Relaxed crystal structures

K2ScCrF6 (Fm-3m), relaxed in r2SCAN+U:
{"group": "Fm-3m", "cell": {"a": 8.604}, "sites": [["K", "8c", 0.25, 0.25, 0.25], ["Sc", "4a", 0, 0, 0], ["Cr", "4b", 0.5, 0.5, 0.5], ["F", "24e", 0.2338, 0, 0]]}

K2HgCrF6 (Fm-3m), relaxed in r2SCAN+U:
{"group": "Fm-3m", "cell": {"a": 8.777}, "sites": [["K", "8c", 0.25, 0.25, 0.25], ["Hg", "4a", 0, 0, 0], ["Cr", "4b", 0.5, 0.5, 0.5], ["F", "24e", 0.282, 0, 0]]}

K2CrSnF6 (I4/mmm), relaxed in r2SCAN+U:
{"group": "I4/mmm", "cell": {"a": 6.116, "c": 9.236}, "sites": [["K", "4d", 0, 0.5, 0.25], ["Cr", "2a", 0, 0, 0], ["Sn", "2b", 0, 0, 0.5], ["F", "4e", 0, 0, 0.2504], ["F", "8h", 0.2298, 0.2298, 0]]}

K2CrSbF6 (R-3m), relaxed in r2SCAN+U:
{"group": "R-3m", "cell": {"a": 6.528, "c": 59.138}, "sites": [["K", "6c", 0, 0, 0.0591], ["K", "6c", 0, 0, 0.1769], ["K", "6c", 0, 0, 0.3231], ["K", "6c", 0, 0, 0.4409], ["Cr", "6c", 0, 0, 0.1168], ["Cr", "6c", 0, 0, 0.3833], ["Sb", "3a", 0, 0, 0], ["Sb", "3b", 0, 0, 0.5], ["Sb", "6c", 0, 0, 0.2496], ["F", "18h", 0.1351, 0.8649, 0.1355], ["F", "18h", 0.1351, 0.8649, 0.6355], ["F", "18h", 0.1381, 0.8619, 0.4032], ["F", "18h", 0.138, 0.862, 0.9032]]}

KVF6 (Fm-3m), relaxed in r2SCAN+U:
{"group": "Fm-3m", "cell": {"a": 8.853}, "sites": [["K", "4b", 0.5, 0.5, 0.5], ["V", "4a", 0, 0, 0], ["F", "24e", 0.2012, 0, 0]]}

K2AgCrF6 (Fm-3m), relaxed in r2SCAN+U:
{"group": "Fm-3m", "cell": {"a": 8.521}, "sites": [["K", "8c", 0.25, 0.25, 0.25], ["Ag", "4a", 0, 0, 0], ["Cr", "4b", 0.5, 0.5, 0.5], ["F", "24e", 0.2759, 0, 0]]}
